Relaxed point defects in Sc3InS6 (R3)

Each is one defect in a periodic cell, named by the atoms that it adds and removes. Nearby atoms may have rearranged, and its site needn't be the most stable one. Unless it was free, the lattice is the bulk crystal's, which may come from another functional.

One S vacancy (In5S29Sc15, charge +2), loosely relaxed in r2SCAN:
49
Lattice="0 -7.4999 -5.8754 9.7427 -5.625 0 -3.2476 -9.3749 5.8754" pbc="T T T"
In 6.542 -11.176 -5.265
S 5.192 -13.066 -4.174
S 5.457 -9.157 -4.178
S 1.976 -7.563 -4.158
S 8.712 -14.868 -4.113
S 2.277 -11.4 -4.113
S 8.802 -11.404 -4.138
Sc 6.421 -14.814 -3.044
Sc 3.257 -9.371 -2.864
Sc 0.018 -3.757 -2.882
Sc 6.499 -7.499 -2.45
Sc 3.226 -13.13 -2.388
Sc 0.016 -7.529 -2.42
S 4.616 -15.095 -1.266
S 7.739 -9.381 -1.255
S 4.285 -18.873 -1.215
S 0.987 -16.73 -1.22
S -2.037 -15.012 -1.242
S 7.521 -13.398 -1.195
S 0.978 -13.238 -1.225
S 4.272 -11.11 -1.206
S 1.254 -9.377 -1.21
S 4.271 -7.61 -1.211
S 0.994 -5.497 -1.234
Sc 6.55 -11.253 -0.104
Sc 3.236 -16.864 -0.04
Sc 3.196 -5.615 -0.011
Sc -0.006 -0.016 0.01
Sc 0.33 -11.243 0.162
In -0.012 -14.997 0.645
In 3.376 -9.316 0.629
In 0.001 -3.779 0.606
In 6.421 -14.889 0.773
S -1.059 -12.866 1.608
S 5.271 -12.883 1.609
S 5.264 -16.94 1.654
S 2.318 -15.119 1.696
S -0.968 -9.539 1.665
S 2.237 -7.314 1.74
S -1.301 -5.707 1.741
S 5.681 -9.513 1.763
S 2.069 -11.203 1.857
Sc 0.003 -7.516 3.013
Sc 3.158 -13.169 3.103
Sc 6.381 -11.5 3.29
Sc -0.053 -11.236 3.509
S 4.257 -14.872 4.651
S 1.184 -13.106 4.673
S -2.273 -11.389 4.66

One S vacancy (In5S29Sc15, charge -2), relaxed in r2SCAN:
49
Lattice="0 -7.4999 -5.8754 9.7427 -5.625 0 -3.2476 -9.3749 5.8754" pbc="T T T"
In 7.272 -11.252 -4.578
S 8.646 -14.657 -4.181
S 5.253 -13.159 -4.182
S 2.399 -11.349 -4.187
S 5.472 -9.238 -4.197
S 1.9 -7.513 -4.165
Sc 6.455 -14.955 -2.869
Sc 3.284 -9.376 -2.909
Sc 0.045 -3.599 -2.647
Sc 3.274 -13.123 -2.493
Sc 6.463 -7.514 -2.466
Sc 0.046 -7.611 -2.375
S 7.509 -16.738 -1.292
S 1.242 -9.45 -1.26
S 7.644 -9.426 -1.325
S 1 -5.534 -1.349
S 4.279 -18.906 -1.191
S 1.009 -16.733 -1.238
S -2.067 -14.963 -1.157
S 4.435 -15.038 -1.25
S 0.997 -13.225 -1.244
S 7.497 -13.215 -1.248
S 4.247 -11.121 -1.247
S 4.231 -7.616 -1.235
Sc 3.228 -16.958 -0.013
Sc -0.042 -11.272 -0.008
Sc 6.444 -11.274 -0.008
Sc 3.28 -5.552 -0.041
In 0.009 -14.978 0.642
In 6.464 -15.015 0.585
In 3.23 -9.331 0.615
In -0.049 -3.792 0.736
S 5.239 -16.996 1.691
S 2.319 -15.126 1.692
S 5.381 -12.964 1.693
S -1.118 -12.915 1.688
S 1.994 -11.311 1.694
S -0.947 -9.481 1.667
S 5.549 -9.486 1.678
S 2.138 -7.263 1.668
S -1.369 -5.809 1.71
Sc -0.071 -7.5 3.044
Sc 3.221 -13.151 3.129
Sc 6.439 -11.275 3.404
Sc 0.05 -11.241 3.392
S 4.275 -14.92 4.616
S 1.147 -13.119 4.56
S -2.161 -11.272 4.655
Sc 6.471 -15.034 5.787

One Sc vacancy (In5S30Sc14, charge -3), relaxed in r2SCAN:
49
Lattice="0 -7.4999 -5.8754 9.7427 -5.625 0 -3.2476 -9.3749 5.8754" pbc="T T T"
In 6.643 -11.32 -5.279
S 5.226 -13.18 -4.154
S 5.494 -9.225 -4.161
S 8.611 -14.833 -4.11
S 2.302 -11.383 -4.143
S 8.84 -11.283 -4.109
S 2.038 -7.644 -4.132
Sc 3.269 -9.351 -2.865
Sc 6.522 -15.01 -2.842
Sc 0.02 -3.733 -2.803
Sc -0.002 -7.489 -2.647
Sc 3.255 -13.13 -2.44
Sc 6.501 -7.424 -2.41
S 1.022 -16.751 -1.259
S -2.003 -14.998 -1.267
S 7.494 -16.764 -1.181
S 4.458 -15.016 -1.213
S 1.043 -13.235 -1.224
S 7.509 -13.245 -1.215
S 4.287 -11.131 -1.222
S 1.233 -9.385 -1.237
S 7.692 -9.342 -1.202
S 4.267 -7.629 -1.184
S 0.999 -5.541 -1.224
Sc 3.226 -16.897 0.012
Sc 0.023 -11.251 0
Sc 6.524 -11.24 0
Sc 3.218 -5.611 -0.014
In -0.141 -15.094 0.573
In 6.498 -14.979 0.624
In 3.228 -9.391 0.611
In 0.012 -3.583 0.562
S 5.218 -16.907 1.714
S 2.23 -15.138 1.697
S -1.04 -12.951 1.693
S 5.442 -12.926 1.713
S 1.969 -11.317 1.731
S -0.935 -9.494 1.704
S 5.533 -9.52 1.74
S 2.198 -7.312 1.721
S -1.24 -5.618 1.698
Sc 3.226 -13.186 3.07
Sc -0.056 -7.452 3.058
Sc -0.096 -11.275 3.475
Sc 6.546 -11.296 3.469
S 4.238 -14.857 4.615
S -2.252 -11.37 4.635
S 4.254 -11.364 4.637
S 1.2 -13.11 4.668

One Sc vacancy (In5S30Sc14, charge -2, atomic moments summing to 0.7 μB), relaxed in r2SCAN:
49
Lattice="0 -7.4999 -5.8754 9.7427 -5.625 0 -3.2476 -9.3749 5.8754" pbc="T T T"
In 6.617 -11.311 -5.295
S 5.488 -9.224 -4.16
S 8.602 -14.798 -4.12
S 5.221 -13.169 -4.148
S 2.289 -11.377 -4.146
S 8.813 -11.304 -4.108
S 2.016 -7.641 -4.129
Sc 3.269 -9.358 -2.861
Sc 6.49 -14.997 -2.833
Sc 0.001 -3.747 -2.839
Sc -0.002 -7.489 -2.602
Sc 3.248 -13.127 -2.432
Sc 6.494 -7.429 -2.41
S 1.026 -16.749 -1.257
S -2.005 -15.015 -1.263
S 7.505 -16.757 -1.204
S 4.452 -15.012 -1.21
S 1.029 -13.238 -1.221
S 7.511 -13.246 -1.207
S 4.279 -11.128 -1.219
S 1.226 -9.375 -1.228
S 7.711 -9.346 -1.205
S 4.263 -7.627 -1.189
S 1.027 -5.493 -1.238
Sc 3.228 -16.903 0.012
Sc 0.021 -11.252 -0.003
Sc 6.515 -11.241 0
Sc 3.243 -5.614 -0.005
In -0.138 -15.096 0.575
In 6.499 -14.98 0.621
In 3.237 -9.38 0.61
In -0.016 -3.599 0.603
S 5.222 -16.904 1.714
S 2.229 -15.142 1.696
S -1.043 -12.948 1.697
S 5.451 -12.928 1.709
S 1.983 -11.323 1.714
S -0.941 -9.504 1.712
S 5.537 -9.516 1.74
S 2.195 -7.305 1.717
S -1.244 -5.623 1.704
Sc 3.24 -13.194 3.055
Sc -0.047 -7.458 3.052
Sc -0.027 -11.264 3.444
Sc 6.537 -11.295 3.466
S 4.24 -14.864 4.622
S 4.254 -11.369 4.635
S 1.21 -13.115 4.661
S -2.21 -11.412 4.655

One In vacancy (In4S30Sc15, charge -3), relaxed in r2SCAN:
49
Lattice="0 -7.4999 -5.8754 9.7427 -5.625 0 -3.2476 -9.3749 5.8754" pbc="T T T"
In 6.516 -11.219 -5.291
S 8.655 -14.815 -4.172
S 5.244 -13.174 -4.168
S 2.324 -11.362 -4.197
S 8.79 -11.379 -4.121
S 5.456 -9.188 -4.147
S 1.963 -7.565 -4.098
Sc 3.198 -9.321 -2.873
Sc 6.491 -15 -2.838
Sc 0.053 -7.556 -2.461
Sc 6.53 -7.431 -2.475
Sc 3.227 -13.109 -2.444
S 1.015 -16.826 -1.304
S -2.086 -14.97 -1.286
S 1.066 -13.211 -1.3
S 4.285 -11.104 -1.257
S 7.506 -16.755 -1.241
S 4.471 -15.007 -1.23
S 7.506 -13.253 -1.229
S 1.213 -9.434 -1.2
S 7.742 -9.38 -1.246
S 4.273 -7.632 -1.211
S 1.016 -5.513 -1.208
Sc -3.104 -16.788 0.046
Sc 3.105 -16.791 0.018
Sc -0.017 -11.426 0.032
Sc 6.519 -11.236 -0.019
Sc 3.255 -5.64 -0.017
In 6.522 -15.019 0.633
In 3.219 -9.384 0.605
In -0.015 -3.748 0.609
S 5.254 -16.971 1.688
S 5.43 -12.931 1.665
S 2.001 -11.353 1.682
S -0.909 -9.466 1.688
S 5.535 -9.505 1.708
S 2.197 -7.309 1.71
S -1.272 -5.685 1.717
S 2.328 -15.149 1.775
S -1.025 -12.937 1.754
Sc 3.237 -13.203 3.007
Sc -3.15 -13.107 2.989
Sc -0.003 -7.512 3.176
Sc -0.032 -11.257 3.391
Sc 6.463 -11.284 3.443
S 4.22 -11.35 4.648
S 4.325 -14.868 4.678
S 1.235 -13.141 4.658
S -2.247 -11.358 4.681

One In vacancy (In4S30Sc15, charge -2, atomic moments summing to 0.7 μB), relaxed in r2SCAN:
49
Lattice="0 -7.4999 -5.8754 9.7427 -5.625 0 -3.2476 -9.3749 5.8754" pbc="T T T"
In 6.52 -11.232 -5.289
S 8.667 -14.805 -4.173
S 5.246 -13.18 -4.172
S 2.319 -11.364 -4.183
S 5.461 -9.197 -4.152
S 8.794 -11.37 -4.124
S 1.971 -7.543 -4.099
Sc 3.208 -9.317 -2.87
Sc 6.499 -15.003 -2.845
Sc 0.049 -3.731 -2.844
Sc 0.048 -7.546 -2.458
Sc 6.522 -7.45 -2.453
Sc 3.261 -13.119 -2.448
S 1.019 -16.816 -1.303
S -2.081 -14.966 -1.286
S 1.061 -13.2 -1.32
S 4.284 -11.105 -1.257
S 7.504 -16.756 -1.235
S 4.469 -15.018 -1.232
S 7.505 -13.252 -1.231
S 1.223 -9.425 -1.203
S 7.732 -9.381 -1.228
S 4.273 -7.633 -1.205
S 1.018 -5.504 -1.212
Sc -3.105 -16.782 0.039
Sc 3.121 -16.826 0.003
Sc -0.01 -11.388 0.019
Sc 6.507 -11.244 -0.011
Sc 3.253 -5.646 -0.011
In 6.507 -15.012 0.618
In 3.22 -9.39 0.618
In -0.016 -3.743 0.625
S 5.248 -16.96 1.691
S -1.078 -12.896 1.737
S 5.433 -12.934 1.669
S 1.991 -11.362 1.682
S -0.919 -9.479 1.674
S 5.538 -9.504 1.71
S 2.194 -7.313 1.709
S -1.269 -5.688 1.718
S 2.365 -15.158 1.755
Sc 3.254 -13.191 3.012
Sc -0.016 -7.522 3.164
Sc -0.016 -11.254 3.412
Sc 6.471 -11.28 3.439
S 1.224 -13.164 4.633
S 4.225 -11.365 4.647
S 4.32 -14.873 4.675
S -2.239 -11.36 4.688

One interstitial S atom (In5S31Sc15, charge -2), loosely relaxed in r2SCAN:
51
Lattice="0 -7.4999 -5.8754 9.7427 -5.625 0 -3.2476 -9.3749 5.8754" pbc="T T T"
In 6.547 -11.263 -5.257
S 8.626 -14.461 -4.365
S 5.301 -13.224 -4.161
S 2.387 -11.377 -4.173
S 8.88 -11.237 -4.18
S 2.034 -7.532 -4.177
S 5.486 -9.204 -4.129
Sc 3.26 -9.374 -2.861
Sc 0.062 -3.711 -2.768
Sc 6.722 -15.196 -2.747
S -1.078 -11.26 -2.709
Sc 0.005 -7.439 -2.503
Sc 3.329 -13.154 -2.449
Sc 6.488 -7.496 -2.355
S -1.918 -14.949 -1.252
S 7.527 -13.299 -1.286
S 4.294 -11.124 -1.255
S 1.075 -16.803 -1.233
S 4.483 -14.994 -1.214
S 1.107 -13.319 -1.213
S 1.265 -9.327 -1.237
S 4.251 -7.633 -1.214
S 1.048 -5.476 -1.195
S 7.789 -9.353 -1.116
S 7.016 -16.867 -0.674
Sc -0.206 -11.257 -0.3
Sc 6.538 -11.301 -0.059
Sc 3.322 -16.894 0.012
Sc 3.306 -5.621 0.012
In 0.083 -14.987 0.607
In 3.264 -9.428 0.609
In 6.414 -14.917 0.813
In -0.038 -3.742 0.81
S -1.27 -6.159 1.446
S 1.948 -11.344 1.612
S -1.01 -12.96 1.71
S 5.404 -12.862 1.721
S -0.921 -9.546 1.681
S 5.593 -9.519 1.675
S 2.276 -7.336 1.704
S 2.337 -15.144 1.759
S 5.165 -16.922 1.891
Sc 3.216 -13.054 3.029
Sc 0.074 -7.568 2.999
Sc 0.019 -11.253 3.362
Sc 6.733 -11.155 3.357
S 4.301 -14.804 4.592
S 1.235 -13.125 4.642
S 4.294 -11.363 4.623
S -2.161 -11.339 4.68
Sc -3.171 -9.286 5.801

One interstitial Sc atom (In5S30Sc16, charge +3), loosely relaxed in r2SCAN:
51
Lattice="0 -7.4999 -5.8754 9.7427 -5.625 0 -3.2476 -9.3749 5.8754" pbc="T T T"
Sc 3.294 -9.414 -5.629
In 6.63 -11.317 -5.206
S 8.762 -14.84 -4.157
S 5.247 -13.161 -4.156
S 8.912 -11.42 -4.129
S 2.326 -11.293 -4.124
S 5.396 -9.272 -4.129
S 2.107 -7.651 -4.139
Sc 6.53 -15.017 -2.879
Sc 0.02 -3.788 -2.822
Sc 3.29 -9.389 -2.464
Sc 3.317 -13.163 -2.381
Sc -0.02 -7.529 -2.367
Sc 6.536 -7.496 -2.391
S 4.229 -18.944 -1.164
S 1.043 -16.929 -1.245
S 7.486 -16.772 -1.242
S -1.96 -15.079 -1.197
S 4.5 -15.055 -1.238
S 1.043 -13.332 -1.25
S 7.496 -13.275 -1.235
S 7.763 -9.392 -1.21
S 1.03 -5.499 -1.186
S 4.277 -11.191 -1.119
S 1.24 -9.326 -1.104
S 4.354 -7.626 -1.098
Sc -0.004 -11.3 -0.176
Sc 3.322 -16.874 0.016
Sc 6.535 -11.292 0.022
Sc 3.257 -5.67 0.023
Sc -0.004 -0.022 -0.003
In 0.024 -14.963 0.622
In 6.491 -15.037 0.607
In -0.063 -3.842 0.666
In 3.295 -9.378 0.806
S -1.124 -12.945 1.589
S 2.021 -11.422 1.592
S -0.904 -9.49 1.603
S 2.295 -15.174 1.738
S 5.483 -12.987 1.74
S 5.238 -16.973 1.756
S 5.599 -9.559 1.759
S 2.222 -7.301 1.761
S -1.271 -5.748 1.759
Sc 3.293 -13.145 3.001
Sc -0.01 -7.546 3.009
Sc 0.008 -11.278 3.053
Sc 6.49 -11.314 3.497
S 1.129 -13.082 4.622
S 4.273 -14.882 4.657
S -2.079 -11.351 4.653

One interstitial Sc atom (In5S30Sc16, charge +2, atomic moments summing to 0.7 μB), loosely relaxed in r2SCAN:
51
Lattice="0 -7.4999 -5.8754 9.7427 -5.625 0 -3.2476 -9.3749 5.8754" pbc="T T T"
Sc 0.014 -7.521 -5.866
Sc 3.295 -9.427 -5.628
In 6.629 -11.323 -5.215
S 8.751 -14.841 -4.154
S 5.251 -13.167 -4.147
S 8.899 -11.417 -4.123
S 2.304 -11.328 -4.122
S 5.436 -9.27 -4.127
S 2.094 -7.617 -4.148
Sc 6.525 -15.023 -2.858
Sc 0.027 -3.78 -2.822
Sc 3.286 -9.4 -2.546
Sc 3.302 -13.161 -2.393
Sc -0.003 -7.538 -2.37
Sc 6.517 -7.495 -2.388
S 1.03 -13.306 -1.253
S 4.238 -18.938 -1.17
S 1.056 -16.891 -1.241
S 7.486 -16.779 -1.236
S -1.962 -15.08 -1.219
S 4.496 -15.049 -1.225
S 7.508 -13.27 -1.233
S 7.751 -9.399 -1.217
S 1.028 -5.502 -1.193
S 4.29 -11.193 -1.144
S 1.236 -9.34 -1.126
S 4.33 -7.626 -1.114
Sc -0.007 -11.284 -0.126
Sc 3.307 -16.884 0.025
Sc 6.527 -11.29 0.018
Sc 3.259 -5.66 0.026
In 0.02 -14.953 0.61
In 6.498 -15.032 0.616
In -0.066 -3.834 0.656
In 3.3 -9.392 0.756
S -1.113 -12.946 1.609
S 2.028 -11.412 1.605
S -0.906 -9.493 1.624
S 2.289 -15.171 1.742
S 5.471 -12.979 1.737
S 5.238 -16.955 1.765
S 5.601 -9.552 1.756
S 2.239 -7.327 1.76
S -1.267 -5.751 1.75
Sc 3.278 -13.14 3.006
Sc 0.01 -7.551 3.011
Sc 0.022 -11.278 3.135
Sc 6.496 -11.313 3.488
S 1.152 -13.124 4.622
S 4.289 -14.88 4.657
S -2.116 -11.36 4.667

One interstitial In atom (In6S30Sc15, charge +3), loosely relaxed in r2SCAN:
51
Lattice="0 -7.4999 -5.8754 9.7427 -5.625 0 -3.2476 -9.3749 5.8754" pbc="T T T"
Sc 9.734 -13.112 -5.868
In 3.293 -9.413 -5.616
In 6.604 -11.333 -5.226
S 8.753 -14.824 -4.162
S 5.233 -13.177 -4.15
S 8.885 -11.418 -4.124
S 2.288 -11.306 -4.128
S 5.422 -9.283 -4.124
S 2.109 -7.616 -4.141
Sc 6.53 -15.02 -2.878
Sc 0.026 -3.798 -2.829
Sc 3.286 -9.396 -2.5
Sc 3.317 -13.161 -2.375
Sc -0.019 -7.534 -2.366
Sc 6.532 -7.49 -2.39
S 1.037 -13.317 -1.252
S 4.233 -18.944 -1.172
S 1.06 -16.895 -1.239
S 7.487 -16.767 -1.239
S -1.965 -15.063 -1.202
S 4.503 -15.048 -1.231
S 7.499 -13.276 -1.23
S 7.754 -9.398 -1.224
S 1.029 -5.504 -1.191
S 4.268 -11.186 -1.124
S 1.248 -9.327 -1.109
S 4.349 -7.644 -1.106
Sc -0.008 -11.29 -0.159
Sc 3.355 -16.88 0.022
Sc 6.525 -11.288 0.016
Sc 3.241 -5.714 0.033
In 6.502 -15.033 0.612
In 0.047 -14.947 0.605
In -0.087 -3.819 0.643
In 3.288 -9.387 0.794
S -1.109 -12.939 1.602
S 2.009 -11.415 1.605
S -0.9 -9.499 1.622
S 2.309 -15.175 1.738
S 5.48 -12.982 1.739
S -1.275 -5.737 1.746
S 5.249 -16.969 1.764
S 5.593 -9.554 1.755
S 2.219 -7.316 1.78
Sc 3.293 -13.137 2.991
Sc -0.027 -7.533 3.007
Sc 0.012 -11.283 3.106
Sc 6.491 -11.304 3.491
S 1.138 -13.121 4.638
S 4.276 -14.878 4.655
S -2.114 -11.349 4.666

One interstitial In atom (In6S30Sc15, charge +1), relaxed in r2SCAN:
51
Lattice="0 -7.4999 -5.8754 9.7427 -5.625 0 -3.2476 -9.3749 5.8754" pbc="T T T"
In 6.482 -11.25 -5.238
S 8.535 -14.574 -4.166
S 5.281 -13.242 -4.177
S 2.612 -11.353 -4.164
S 8.816 -11.292 -4.206
S 5.482 -9.171 -4.15
S 1.933 -7.64 -4.134
In 0.035 -11.272 -2.942
Sc 6.485 -14.976 -2.814
Sc 3.318 -9.374 -2.824
Sc 3.362 -13.106 -2.464
Sc -0.094 -7.437 -2.467
Sc 6.476 -7.469 -2.439
S 7.653 -16.828 -1.328
S 1.024 -13.13 -1.329
S 1.125 -9.443 -1.331
S 7.673 -9.443 -1.335
S 1.074 -5.488 -1.305
S 4.246 -18.877 -1.2
S 1.017 -16.725 -1.162
S 4.507 -15.02 -1.195
S 4.268 -7.656 -1.174
S -1.967 -14.995 -1.141
S 7.489 -13.271 -1.142
S 4.226 -11.11 -1.145
Sc 6.481 -22.473 -0.005
Sc 3.271 -16.877 0.001
Sc 6.466 -11.251 0.009
Sc 3.257 -5.651 0.004
Sc 0.032 -11.245 0.194
In -0.048 -3.759 0.24
In -0.055 -15.108 0.728
In 6.465 -14.898 0.692
In 3.361 -9.364 0.718
S 5.242 -16.88 1.697
S 2.279 -15.108 1.71
S 5.314 -12.917 1.705
S 2.2 -7.324 1.703
S -1.391 -5.995 1.718
S -0.976 -12.966 1.76
S 1.995 -11.237 1.798
S -0.984 -9.544 1.776
S 5.638 -9.516 1.756
Sc 6.502 -18.722 2.912
Sc 3.21 -13.121 3.078
Sc -0.004 -7.561 3.056
Sc 6.472 -11.372 3.436
Sc 0.015 -11.241 3.545
S -2.287 -11.308 4.594
S 4.249 -14.869 4.652
S 1.206 -13.134 4.685

One interstitial In atom (In6S30Sc15, charge +2, atomic moments summing to 0.7 μB), relaxed in r2SCAN:
51
Lattice="0 -7.4999 -5.8754 9.7427 -5.625 0 -3.2476 -9.3749 5.8754" pbc="T T T"
In 6.466 -11.244 -5.249
S 8.669 -14.857 -4.164
S 2.292 -11.355 -4.151
S 8.783 -11.409 -4.204
S 5.441 -9.171 -4.172
S 1.939 -7.635 -4.169
S 5.23 -13.194 -4.148
Sc 6.469 -14.97 -2.819
In 0.016 -11.253 -2.776
Sc 3.294 -9.355 -2.835
Sc -0.049 -7.479 -2.461
Sc 6.466 -7.473 -2.454
Sc 3.314 -13.146 -2.435
S 7.666 -9.474 -1.4
S 1.086 -5.507 -1.358
S 1.153 -9.417 -1.257
S 4.262 -18.879 -1.195
S 7.611 -16.79 -1.247
S 1.025 -16.701 -1.179
S -1.976 -14.974 -1.184
S 4.511 -15.011 -1.204
S 7.518 -13.257 -1.157
S 1.02 -13.145 -1.244
S 4.225 -11.117 -1.189
S 4.247 -7.657 -1.187
Sc 3.266 -16.878 -0.004
Sc 6.453 -11.241 -0.017
Sc 3.243 -5.671 -0.002
In -0.044 -3.769 0.132
Sc 0.038 -11.226 0.272
In -0.033 -15.081 0.71
In 6.484 -14.913 0.684
In 3.344 -9.377 0.714
S 5.236 -16.889 1.682
S 2.302 -15.102 1.712
S 5.414 -12.894 1.729
S 5.636 -9.497 1.731
S 2.196 -7.324 1.706
S -1.222 -5.697 1.725
S -0.972 -12.969 1.771
S 2.023 -11.253 1.827
S -0.981 -9.503 1.807
Sc 6.484 -18.762 2.832
Sc 3.246 -13.144 3.085
Sc 0.014 -7.532 3.056
Sc 6.463 -11.299 3.461
Sc 0.032 -11.238 3.56
S -2.307 -11.323 4.527
S 4.252 -14.908 4.674
S 1.207 -13.146 4.704
Sc -3.229 -9.352 5.824

S in place of one Sc atom (In5S31Sc14, charge +1), loosely relaxed in r2SCAN:
50
Lattice="0 -7.4999 -5.8754 9.7427 -5.625 0 -3.2476 -9.3749 5.8754" pbc="T T T"
In 6.518 -11.198 -5.301
S 8.875 -11.362 -4.282
S 5.412 -9.114 -4.287
S 8.709 -14.824 -4.2
S 5.27 -13.144 -4.222
S 2.299 -11.393 -4.188
S 1.957 -7.637 -4.167
Sc 6.493 -14.976 -2.909
Sc 3.269 -9.439 -2.845
Sc 9.689 -9.388 -2.845
Sc 3.291 -13.154 -2.554
Sc -0.009 -7.507 -2.438
Sc 6.495 -7.479 -2.434
S 7.488 -16.728 -1.285
S 4.496 -14.976 -1.267
S 7.498 -13.249 -1.271
S 1.219 -9.407 -1.267
S 7.691 -9.386 -1.283
S 4.248 -7.618 -1.3
S 1.016 -5.499 -1.285
S 0.852 -16.646 -1.163
S -1.858 -14.89 -1.162
S 1.004 -13.422 -1.161
S 4.226 -11.16 -1.234
Sc 3.364 -16.823 -0.014
Sc 6.507 -11.254 -0.038
Sc -0.109 -11.126 0.014
Sc 3.245 -5.66 -0.028
Sc -0.016 -0.105 -0.022
In 6.544 -14.967 0.613
In 3.195 -9.342 0.614
In -0.026 -3.829 0.637
In 0 -15.011 1.1
S 1.939 -11.369 1.614
S 5.534 -9.471 1.646
S 5.239 -16.908 1.693
S 2.381 -15.099 1.71
S -1.116 -12.897 1.688
S 5.458 -12.927 1.696
S -0.95 -9.505 1.727
S 2.215 -7.29 1.675
S -1.291 -5.704 1.683
Sc 3.271 -13.064 3.024
Sc 6.505 -11.167 3.304
Sc -0.055 -11.272 3.374
S -0.005 -7.472 3.66
S 4.3 -14.838 4.606
S 1.226 -13.1 4.601
S -2.242 -11.414 4.642
S 4.282 -11.322 4.606

S in place of one Sc atom (In5S31Sc14, charge +3), loosely relaxed in r2SCAN:
50
Lattice="0 -7.4999 -5.8754 9.7427 -5.625 0 -3.2476 -9.3749 5.8754" pbc="T T T"
In 6.533 -11.213 -5.285
S 8.888 -11.367 -4.274
S 5.41 -9.132 -4.29
S 8.719 -14.83 -4.208
S 5.274 -13.15 -4.216
S 2.302 -11.403 -4.199
S 1.951 -7.658 -4.157
Sc 6.504 -14.99 -2.931
Sc 9.681 -9.388 -2.856
Sc 3.29 -9.444 -2.846
Sc 3.297 -13.156 -2.541
Sc -0.008 -7.516 -2.432
Sc 6.509 -7.485 -2.429
S 7.5 -16.746 -1.321
S 4.502 -15.02 -1.292
S 7.489 -13.252 -1.276
S 1.212 -9.417 -1.251
S 7.709 -9.39 -1.272
S 4.254 -7.634 -1.3
S 1.041 -5.501 -1.261
S 4.201 -11.183 -1.23
S 0.827 -16.657 -1.117
S -1.848 -14.852 -1.09
S 1.046 -13.424 -1.125
Sc 6.473 -11.243 -0.052
Sc 3.33 -16.836 -0.012
Sc -0.088 -11.158 -0.01
Sc 3.273 -5.671 -0.029
Sc -0.005 -0.101 -0.025
In 6.496 -14.969 0.578
In 3.19 -9.364 0.6
In -0.017 -3.828 0.616
In -0.01 -15.014 1.261
S 1.944 -11.377 1.617
S 5.528 -9.487 1.636
S 5.23 -16.916 1.683
S 2.39 -15.106 1.708
S -1.118 -12.875 1.69
S 5.456 -12.938 1.684
S -0.995 -9.54 1.725
S 2.245 -7.317 1.704
S -1.334 -5.69 1.687
Sc 3.281 -13.082 3.028
Sc 6.464 -11.205 3.337
Sc 0 -11.28 3.384
S 0.005 -7.463 3.772
S 4.313 -14.85 4.608
S 1.239 -13.123 4.608
S -2.217 -11.406 4.614
S 4.267 -11.342 4.619

S in place of one Sc atom (In5S31Sc14, charge -1), relaxed in r2SCAN:
50
Lattice="0 -7.4999 -5.8754 9.7427 -5.625 0 -3.2476 -9.3749 5.8754" pbc="T T T"
In 6.586 -11.279 -5.145
S 8.624 -14.8 -4.097
S 5.199 -13.163 -4.091
S 2.274 -11.39 -4.099
S 8.851 -11.284 -4.106
S 5.446 -9.205 -4.148
S 2.043 -7.603 -4.079
Sc 6.523 -14.999 -2.825
Sc 3.227 -9.356 -2.83
Sc 9.713 -9.366 -2.845
Sc 0.011 -7.478 -2.582
Sc 3.233 -13.128 -2.385
Sc 6.442 -7.493 -2.405
S 1.062 -16.754 -1.272
S 4.268 -18.916 -1.187
S 7.468 -16.805 -1.175
S -1.913 -15.096 -1.206
S 4.465 -15.017 -1.189
S 0.951 -13.302 -1.21
S 7.519 -13.253 -1.191
S 4.283 -11.138 -1.204
S 1.203 -9.375 -1.207
S 7.731 -9.321 -1.153
S 4.227 -7.634 -1.163
S 1.004 -5.378 -1.17
Sc 3.249 -16.909 0.005
Sc -0.005 -11.271 -0.039
Sc 6.52 -11.253 -0.002
Sc 3.257 -5.576 0.006
In 6.482 -14.981 0.633
In 3.251 -9.393 0.592
In -0.036 -15.073 0.734
In -0.064 -3.674 0.739
S 2.293 -15.146 1.698
S -1.048 -12.937 1.715
S 2.002 -11.347 1.671
S -0.93 -9.502 1.693
S 2.243 -7.313 1.717
S -1.279 -5.7 1.746
S 5.214 -16.891 1.767
S 5.431 -12.945 1.761
S 5.544 -9.526 1.755
Sc 0.073 -7.525 2.959
Sc 3.198 -13.176 3.086
Sc 6.456 -11.254 3.432
Sc 0.077 -11.235 3.371
S 6.642 -15.001 4.624
S 3.922 -14.901 4.728
S 1.165 -13.051 4.682
S -2.115 -11.246 4.721

S in place of one Sc atom (In5S31Sc14, charge -3), relaxed in r2SCAN:
50
Lattice="0 -7.4999 -5.8754 9.7427 -5.625 0 -3.2476 -9.3749 5.8754" pbc="T T T"
In 6.313 -11.334 -5.433
S 5.172 -13.295 -4.201
S 2.317 -11.428 -4.184
S 5.435 -9.187 -4.21
S 2.18 -7.721 -4.205
S 8.628 -14.807 -4.134
S 7.989 -11.319 -3.47
Sc 3.28 -9.41 -2.861
Sc 0.032 -3.838 -2.907
Sc 6.555 -15.041 -2.83
Sc 0.074 -7.431 -2.822
Sc 3.276 -13.186 -2.479
Sc 6.534 -7.427 -2.408
S 1.087 -16.782 -1.313
S 1.083 -13.264 -1.252
S 4.342 -11.191 -1.256
S 1.243 -9.392 -1.283
S 0.965 -5.583 -1.25
S 7.529 -16.817 -1.198
S 4.474 -15.055 -1.232
S 4.287 -7.663 -1.21
S 7.527 -13.342 -1.133
S 7.695 -9.26 -1.091
Sc 3.168 -5.684 -0.053
Sc 3.266 -16.929 -0.017
Sc 0.077 -11.262 -0.032
Sc 6.569 -11.266 0.001
In -0.021 -15.121 0.521
In 0.03 -3.558 0.539
In 6.523 -15.015 0.618
In 3.279 -9.432 0.557
S 6.362 -20.641 1.169
S 5.24 -16.949 1.701
S 2.314 -15.153 1.67
S -0.922 -12.972 1.674
S 5.475 -12.957 1.721
S 2.027 -11.326 1.697
S -0.898 -9.526 1.679
S 2.216 -7.369 1.673
S -1.195 -5.626 1.691
S 5.555 -9.559 1.751
Sc 3.271 -13.196 3.013
Sc 0.019 -7.477 2.988
Sc -0.097 -11.272 3.424
Sc 6.588 -11.329 3.453
S -1.907 -7.553 4.519
S 4.24 -14.845 4.641
S 1.154 -13.189 4.571
S -2.246 -11.43 4.557
S 4.279 -11.43 4.664
